Relaxed structures from a DFT study of Pt on W's site at the top of the slip by 1/2[1-11] on (110) in W (Im-3m)

They can include metastable forms and reference structures, such as a clean host or a free molecule. Learned potentials proposed many of the starting structures, and made any amorphous part.

A guest at one site (PtW119), relaxed in r2SCAN with the slip held:
120
Lattice="7.3183 -5.1748 0 1.8296 10.3497 0 0.4574 -1.2937 22.5901" pbc="T T T"
W 5.49 -3.882 1.031
W 1.829 -1.294 1.03
W 4.575 -1.293 1.028
W 7.318 -1.294 1.031
W 0.915 1.294 1.03
W 3.658 1.293 1.031
W 6.403 1.294 1.03
W 2.745 3.882 1.027
W 5.488 3.881 1.032
W 8.233 3.881 1.028
W 1.83 6.468 1.032
W 4.575 6.47 1.03
W 7.32 -5.174 3.274
W 3.66 -2.588 3.275
W 6.4 -2.586 3.274
W 2.748 -0.001 3.274
W 5.488 0 3.275
W 8.232 0 3.27
W 1.829 2.587 3.273
W 4.573 2.587 3.271
W 7.318 2.587 3.273
W 3.659 5.174 3.274
W 6.404 5.175 3.27
W 2.745 7.763 3.27
W 5.488 -3.878 5.517
W 1.832 -1.297 5.517
W 4.574 -1.294 5.532
W 7.316 -1.292 5.516
W 0.915 1.294 5.511
W 3.66 1.29 5.517
W 6.402 1.293 5.511
W 2.746 3.887 5.502
W 5.489 3.88 5.517
W 8.232 3.877 5.502
W 1.829 6.469 5.515
W 4.576 6.469 5.511
W 7.301 -5.193 7.728
W 8.23 -0.001 7.749
W 1.847 2.605 7.728
W 4.573 2.584 7.747
W 7.322 2.589 7.75
W 3.656 5.174 7.75
W 6.403 5.177 7.747
W 2.748 7.763 7.748
W 3.661 -2.591 7.754
W 6.427 -2.604 7.769
W 2.72 0.017 7.77
W 5.488 0.005 7.755
Pt 0.913 1.295 9.911
W 5.451 -3.873 10.015
W 1.845 -1.346 9.998
W 4.574 -1.291 9.964
W 7.302 -1.245 10
W 3.695 1.283 10.02
W 6.434 1.321 9.997
W 2.706 3.833 9.983
W 5.488 3.88 9.973
W 8.273 3.932 9.983
W 4.545 6.442 9.998
W 1.831 6.469 10.001
W 6.858 -3.867 12.366
W 3.191 -1.27 12.407
W 5.959 -1.317 12.413
W 2.286 1.279 12.368
W 5.031 1.299 12.436
W 7.767 1.281 12.437
W 1.393 3.91 12.445
W 4.12 3.886 12.408
W 6.858 3.876 12.41
W 3.211 6.481 12.436
W 5.947 6.464 12.437
W 2.265 9.026 12.443
W 7.776 -2.596 14.64
W 1.371 0.008 14.639
W 5.034 -2.59 14.651
W 4.113 0.003 14.652
W 6.86 -0.003 14.672
W 3.201 2.589 14.657
W 5.943 2.59 14.663
W 8.688 2.588 14.669
W 2.291 5.173 14.67
W 5.033 5.174 14.663
W 7.777 5.173 14.658
W 4.117 7.765 14.672
W 6.862 -3.88 16.888
W 3.202 -1.291 16.891
W 5.946 -1.295 16.892
W 2.285 1.292 16.888
W 5.03 1.294 16.896
W 7.774 1.293 16.898
W 1.372 3.879 16.897
W 4.116 3.88 16.896
W 6.862 3.882 16.896
W 3.203 6.47 16.898
W 5.947 6.468 16.897
W 2.288 9.057 16.898
W 5.032 -2.587 19.135
W 7.774 -2.59 19.134
W 1.373 0.002 19.133
W 4.116 0 19.135
W 6.861 0 19.135
W 3.201 2.588 19.134
W 5.946 2.586 19.136
W 8.691 2.589 19.136
W 2.286 5.173 19.136
W 5.032 5.176 19.134
W 7.776 5.175 19.136
W 4.117 7.762 19.136
W 6.862 -3.881 21.378
W 3.201 -1.292 21.378
W 5.945 -1.295 21.379
W 2.287 1.294 21.38
W 5.032 1.294 21.378
W 7.776 1.292 21.381
W 1.371 3.882 21.379
W 4.116 3.881 21.38
W 6.861 3.882 21.379
W 3.203 6.469 21.378
W 5.947 6.468 21.379
W 2.288 9.056 21.38

A guest at one site (PtW119), relaxed in r2SCAN with the slip held:
120
Lattice="7.3183 -5.1748 0 1.8296 10.3497 0 0.4574 -1.2937 22.5901" pbc="T T T"
W 5.488 -3.88 1.032
W 1.83 -1.295 1.031
W 4.574 -1.294 1.03
W 7.318 -1.293 1.027
W 0.913 1.292 1.029
W 3.659 1.293 1.027
W 6.404 1.294 1.029
W 2.744 3.88 1.029
W 5.489 3.882 1.028
W 8.235 3.882 1.029
W 1.83 6.469 1.027
W 4.574 6.468 1.029
W 7.318 -5.175 3.273
W 3.659 -2.588 3.289
W 6.401 -2.586 3.27
W 2.746 -0.002 3.27
W 5.488 0 3.27
W 8.233 0 3.272
W 1.831 2.589 3.262
W 4.574 2.588 3.273
W 7.317 2.585 3.262
W 3.66 5.176 3.27
W 6.402 5.177 3.27
W 2.748 7.761 3.27
W 5.508 -3.897 5.538
W 1.81 -1.278 5.537
W 4.573 -1.293 5.51
W 7.315 -1.294 5.507
W 0.923 1.308 5.489
W 3.658 1.292 5.509
W 6.405 1.295 5.51
W 2.743 3.88 5.509
W 5.489 3.883 5.51
W 8.226 3.868 5.487
W 1.831 6.469 5.507
W 4.574 6.467 5.51
W 3.659 -2.588 7.737
W 6.388 -2.551 7.744
W 5.507 0.016 7.743
W 8.233 0.001 7.742
W 1.803 2.557 7.74
W 4.574 2.588 7.742
W 7.345 2.618 7.74
W 3.641 5.158 7.742
W 2.761 7.727 7.743
Pt 7.318 -5.176 7.802
W 2.779 0.001 7.754
W 6.37 5.174 7.754
W 5.512 -3.91 9.933
W 1.806 -1.264 9.935
W 4.556 -1.299 9.997
W 7.32 -1.28 9.992
W 3.663 1.291 9.983
W 6.394 1.293 9.982
W 0.927 1.368 10.033
W 8.221 3.807 10.034
W 2.754 3.883 9.983
W 5.483 3.883 9.984
W 1.829 6.456 9.988
W 4.592 6.471 9.996
W 6.864 -3.875 12.402
W 3.195 -1.306 12.402
W 5.948 -1.283 12.427
W 2.294 1.286 12.44
W 5.026 1.293 12.424
W 7.776 1.3 12.415
W 1.373 3.872 12.417
W 4.122 3.882 12.426
W 6.854 3.887 12.441
W 3.199 6.459 12.426
W 5.953 6.481 12.399
W 2.283 9.052 12.403
W 5.031 -2.588 14.658
W 7.776 -2.588 14.664
W 1.373 -0.002 14.659
W 4.118 -0.002 14.666
W 6.862 -0.001 14.661
W 3.202 2.588 14.666
W 5.947 2.586 14.666
W 8.69 2.588 14.664
W 2.286 5.176 14.661
W 5.029 5.177 14.667
W 7.775 5.177 14.659
W 4.116 7.762 14.657
W 6.861 -3.881 16.895
W 3.201 -1.294 16.894
W 5.947 -1.294 16.897
W 2.286 1.292 16.897
W 5.031 1.293 16.897
W 7.777 1.294 16.897
W 1.372 3.881 16.897
W 4.117 3.881 16.897
W 6.861 3.882 16.897
W 3.201 6.469 16.899
W 5.947 6.47 16.894
W 2.286 9.056 16.894
W 5.03 -2.587 19.136
W 7.775 -2.588 19.136
W 1.372 -0.001 19.136
W 4.116 0 19.136
W 6.861 0 19.136
W 3.201 2.587 19.136
W 5.946 2.588 19.137
W 8.691 2.588 19.137
W 2.288 5.175 19.136
W 5.032 5.175 19.136
W 7.776 5.175 19.135
W 4.117 7.762 19.135
W 6.861 -3.881 21.38
W 3.202 -1.293 21.38
W 5.945 -1.295 21.38
W 2.287 1.295 21.379
W 5.032 1.294 21.381
W 7.775 1.293 21.379
W 1.372 3.881 21.381
W 4.117 3.881 21.38
W 6.862 3.881 21.38
W 3.202 6.469 21.38
W 5.946 6.468 21.379
W 2.288 9.056 21.38

A guest at one site (PtW119), relaxed in r2SCAN with the slip held:
120
Lattice="7.3183 -5.1748 0 1.8296 10.3497 0 0.4574 -1.2937 22.5901" pbc="T T T"
W 5.487 -3.881 1.028
W 1.831 -1.294 1.027
W 4.574 -1.293 1.048
W 7.316 -1.293 1.027
W 0.915 1.294 1.028
W 3.66 1.292 1.027
W 6.402 1.292 1.027
W 2.747 3.885 1.019
W 5.488 3.881 1.031
W 8.231 3.878 1.019
W 1.829 6.468 1.03
W 4.575 6.471 1.027
W 7.304 -5.197 3.24
W 1.842 2.607 3.237
W 3.66 -2.586 3.268
W 6.426 -2.604 3.296
W 2.722 0.017 3.297
W 5.489 -0.001 3.269
W 8.232 0 3.269
W 4.574 2.586 3.269
W 7.317 2.586 3.271
W 3.66 5.176 3.272
W 6.403 5.177 3.269
W 2.746 7.763 3.269
W 5.452 -3.88 5.513
W 1.842 -1.33 5.51
W 4.574 -1.294 5.509
W 7.305 -1.259 5.511
Pt 0.917 1.296 5.511
W 3.696 1.292 5.513
W 6.418 1.314 5.509
W 2.722 3.85 5.508
W 5.489 3.88 5.512
W 8.255 3.913 5.508
W 4.56 6.449 5.509
W 1.829 6.468 5.511
W 3.663 -2.589 7.749
W 6.429 -2.606 7.712
W 2.719 0.018 7.713
W 5.485 0.001 7.749
W 8.235 -0.001 7.745
W 4.575 2.587 7.742
W 7.32 2.588 7.745
W 3.658 5.173 7.745
W 6.403 5.176 7.743
W 2.742 7.764 7.745
W 7.315 -5.194 7.783
W 1.834 2.607 7.782
W 5.493 -3.886 9.989
W 1.841 -1.299 9.989
W 4.574 -1.292 9.954
W 7.306 -1.288 9.989
W 0.915 1.293 9.984
W 3.656 1.299 9.988
W 6.4 1.293 9.986
W 2.755 3.884 10.005
W 5.488 3.881 9.983
W 8.222 3.876 10.004
W 1.831 6.468 9.98
W 4.576 6.471 9.986
W 6.858 -3.881 12.418
W 3.205 -1.293 12.414
W 5.945 -1.296 12.416
W 2.288 1.295 12.419
W 5.033 1.292 12.42
W 7.778 1.293 12.418
W 1.369 3.876 12.431
W 4.115 3.884 12.425
W 6.862 3.878 12.423
W 3.2 6.471 12.419
W 5.943 6.469 12.422
W 2.291 9.061 12.431
W 5.032 -2.588 14.662
W 7.774 -2.589 14.664
W 1.374 0.001 14.662
W 4.117 0 14.662
W 6.86 0.001 14.664
W 3.203 2.586 14.665
W 5.947 2.587 14.663
W 8.69 2.588 14.664
W 2.287 5.175 14.663
W 5.031 5.175 14.663
W 7.774 5.176 14.665
W 4.117 7.762 14.665
W 6.861 -3.882 16.896
W 3.202 -1.293 16.896
W 5.946 -1.293 16.897
W 2.287 1.294 16.898
W 5.032 1.293 16.898
W 7.776 1.294 16.897
W 1.371 3.881 16.897
W 4.116 3.881 16.897
W 6.86 3.882 16.897
W 3.203 6.469 16.897
W 5.947 6.47 16.898
W 2.287 9.056 16.898
W 5.031 -2.587 19.135
W 7.776 -2.588 19.138
W 1.373 0 19.136
W 4.116 0 19.137
W 6.861 0 19.138
W 3.202 2.588 19.134
W 5.946 2.587 19.138
W 8.69 2.587 19.135
W 2.287 5.175 19.139
W 5.032 5.175 19.137
W 7.776 5.175 19.137
W 4.116 7.762 19.138
W 6.859 -3.879 21.382
W 3.204 -1.296 21.382
W 5.946 -1.294 21.381
W 2.286 1.292 21.379
W 5.031 1.294 21.378
W 7.776 1.294 21.38
W 1.371 3.881 21.378
W 4.117 3.881 21.38
W 6.861 3.882 21.377
W 3.203 6.469 21.378
W 5.946 6.469 21.381
W 2.287 9.057 21.379

A guest at one site (PtW119), relaxed in r2SCAN with the slip held:
120
Lattice="7.3183 -5.1748 0 1.8296 10.3497 0 0.4574 -1.2937 22.5901" pbc="T T T"
W 4.574 -1.295 1.026
W 7.317 -1.294 1.029
W 0.93 1.313 0.998
W 3.659 1.293 1.028
W 6.403 1.293 1.029
W 2.746 3.882 1.029
W 5.489 3.882 1.028
W 8.219 3.862 0.996
W 1.83 6.469 1.028
W 4.574 6.47 1.026
W 5.512 -3.898 1.058
W 1.806 -1.277 1.058
Pt 7.316 -5.178 3.266
W 3.659 -2.587 3.27
W 6.391 -2.553 3.271
W 2.785 -0.002 3.271
W 5.503 0.022 3.271
W 8.234 0.001 3.272
W 1.807 2.553 3.271
W 4.574 2.588 3.272
W 7.341 2.622 3.271
W 3.644 5.153 3.271
W 6.363 5.178 3.271
W 2.757 7.728 3.272
W 5.511 -3.898 5.481
W 1.807 -1.277 5.481
W 4.573 -1.295 5.513
W 7.318 -1.295 5.511
W 0.925 1.313 5.543
W 3.659 1.292 5.511
W 6.404 1.293 5.51
W 2.745 3.882 5.511
W 5.488 3.882 5.511
W 8.223 3.863 5.544
W 1.83 6.469 5.511
W 4.574 6.469 5.513
W 7.319 -5.175 7.743
W 3.659 -2.588 7.721
W 6.4 -2.586 7.747
W 2.747 -0.002 7.746
W 5.488 -0.002 7.743
W 8.233 0 7.743
W 4.574 2.588 7.742
W 3.66 5.177 7.744
W 6.401 5.177 7.746
W 2.749 7.761 7.747
W 1.835 2.59 7.755
W 7.312 2.584 7.756
W 5.488 -3.879 9.98
W 1.831 -1.296 9.98
W 4.573 -1.294 9.985
W 7.32 -1.296 9.989
W 0.911 1.291 9.985
W 3.661 1.288 9.989
W 6.405 1.295 9.982
W 2.742 3.88 9.983
W 5.487 3.886 9.99
W 8.237 3.884 9.985
W 1.829 6.472 9.991
W 4.576 6.468 9.986
W 6.86 -3.878 12.421
W 3.202 -1.29 12.422
W 5.943 -1.295 12.42
W 2.285 1.295 12.423
W 5.031 1.295 12.42
W 7.776 1.289 12.42
W 1.373 3.883 12.42
W 4.117 3.879 12.42
W 6.861 3.88 12.424
W 3.205 6.472 12.424
W 5.946 6.466 12.421
W 2.288 9.055 12.419
W 5.031 -2.588 14.663
W 7.774 -2.587 14.663
W 1.371 0.001 14.663
W 4.117 0 14.663
W 6.861 0 14.663
W 3.201 2.588 14.664
W 5.947 2.587 14.663
W 8.691 2.587 14.663
W 2.288 5.175 14.662
W 5.032 5.175 14.664
W 7.776 5.174 14.661
W 4.117 7.763 14.662
W 6.861 -3.881 16.899
W 3.201 -1.293 16.898
W 5.945 -1.294 16.898
W 2.287 1.295 16.896
W 5.031 1.294 16.899
W 7.776 1.292 16.896
W 1.372 3.881 16.9
W 4.117 3.882 16.898
W 6.862 3.881 16.898
W 3.202 6.469 16.899
W 5.946 6.468 16.896
W 2.287 9.056 16.897
W 5.032 -2.587 19.138
W 7.774 -2.587 19.135
W 1.372 -0.002 19.137
W 4.117 -0.001 19.135
W 6.861 0 19.138
W 3.202 2.587 19.138
W 5.946 2.588 19.134
W 8.691 2.589 19.137
W 2.288 5.175 19.135
W 5.031 5.175 19.138
W 7.774 5.177 19.14
W 4.118 7.76 19.139
W 6.859 -3.881 21.378
W 3.204 -1.295 21.379
W 5.944 -1.296 21.38
W 2.289 1.297 21.369
W 5.031 1.294 21.383
W 7.773 1.29 21.369
W 1.372 3.881 21.382
W 4.118 3.883 21.38
W 6.86 3.883 21.379
W 3.204 6.468 21.378
W 5.946 6.468 21.4
W 2.287 9.056 21.379

A guest at one site (PtW119), relaxed in r2SCAN with the slip held:
120
Lattice="7.3183 -5.1748 0 1.8296 10.3497 0 0.4574 -1.2937 22.5901" pbc="T T T"
W 5.449 -3.879 1.029
W 1.842 -1.328 1.029
W 4.574 -1.294 1.028
W 7.305 -1.261 1.028
Pt 0.918 1.297 1.026
W 3.698 1.291 1.03
W 6.418 1.315 1.029
W 2.72 3.845 1.028
W 5.488 3.881 1.028
W 8.257 3.917 1.028
W 4.559 6.447 1.029
W 1.829 6.467 1.029
W 6.427 -2.604 3.243
W 2.722 0.016 3.244
W 7.304 -5.194 3.302
W 3.659 -2.586 3.274
W 5.489 -0.001 3.274
W 8.233 -0.001 3.272
W 1.843 2.606 3.303
W 4.574 2.586 3.272
W 7.317 2.586 3.271
W 3.66 5.175 3.271
W 6.403 5.176 3.272
W 2.745 7.763 3.272
W 5.487 -3.879 5.511
W 1.831 -1.294 5.511
W 4.574 -1.294 5.49
W 7.317 -1.293 5.512
W 0.915 1.294 5.511
W 3.661 1.291 5.51
W 6.402 1.292 5.51
W 2.748 3.885 5.521
W 5.489 3.881 5.508
W 8.229 3.878 5.52
W 1.83 6.468 5.508
W 4.576 6.47 5.51
W 7.319 -5.173 7.744
W 3.659 -2.587 7.744
W 6.401 -2.585 7.741
W 2.747 -0.002 7.74
W 5.489 0 7.743
W 8.232 -0.001 7.746
W 1.829 2.586 7.744
W 4.574 2.586 7.746
W 7.319 2.588 7.743
W 3.659 5.175 7.743
W 6.403 5.176 7.747
W 2.744 7.763 7.745
W 5.489 -3.88 9.986
W 1.829 -1.293 9.985
W 4.574 -1.293 9.988
W 7.319 -1.296 9.986
W 0.915 1.293 9.985
W 3.658 1.293 9.984
W 6.403 1.292 9.985
W 2.747 3.881 9.989
W 5.49 3.881 9.983
W 8.232 3.881 9.989
W 1.829 6.468 9.98
W 4.573 6.473 9.985
W 6.861 -3.881 12.422
W 3.202 -1.295 12.42
W 5.946 -1.293 12.423
W 2.286 1.294 12.422
W 5.031 1.294 12.421
W 7.775 1.295 12.421
W 1.37 3.883 12.421
W 4.116 3.882 12.423
W 6.86 3.88 12.421
W 3.203 6.466 12.419
W 5.948 6.467 12.422
W 2.287 9.056 12.423
W 5.031 -2.587 14.663
W 7.776 -2.588 14.665
W 1.373 0 14.663
W 4.116 0 14.664
W 6.86 0 14.664
W 3.202 2.588 14.662
W 5.946 2.587 14.665
W 8.691 2.587 14.661
W 2.287 5.175 14.666
W 5.032 5.175 14.664
W 7.776 5.175 14.665
W 4.117 7.762 14.664
W 6.859 -3.88 16.901
W 3.203 -1.296 16.901
W 5.946 -1.294 16.898
W 2.287 1.293 16.898
W 5.031 1.293 16.896
W 7.776 1.294 16.898
W 1.371 3.881 16.896
W 4.117 3.881 16.899
W 6.861 3.882 16.896
W 3.203 6.469 16.896
W 5.946 6.469 16.899
W 2.288 9.057 16.898
W 7.774 -2.587 19.135
W 1.372 0.001 19.136
W 4.119 -0.002 19.135
W 6.859 -0.002 19.136
W 3.204 2.592 19.127
W 5.946 2.587 19.14
W 8.688 2.584 19.127
W 2.287 5.175 19.139
W 5.033 5.176 19.137
W 7.774 5.176 19.135
W 4.119 7.762 19.135
W 5.031 -2.587 19.157
W 2.301 1.312 21.346
W 2.272 9.036 21.348
W 6.886 -3.899 21.409
W 3.177 -1.276 21.409
W 5.946 -1.295 21.377
W 5.032 1.292 21.379
W 7.775 1.293 21.38
W 1.371 3.881 21.379
W 4.117 3.882 21.38
W 6.861 3.883 21.379
W 3.203 6.469 21.379
W 5.947 6.47 21.377
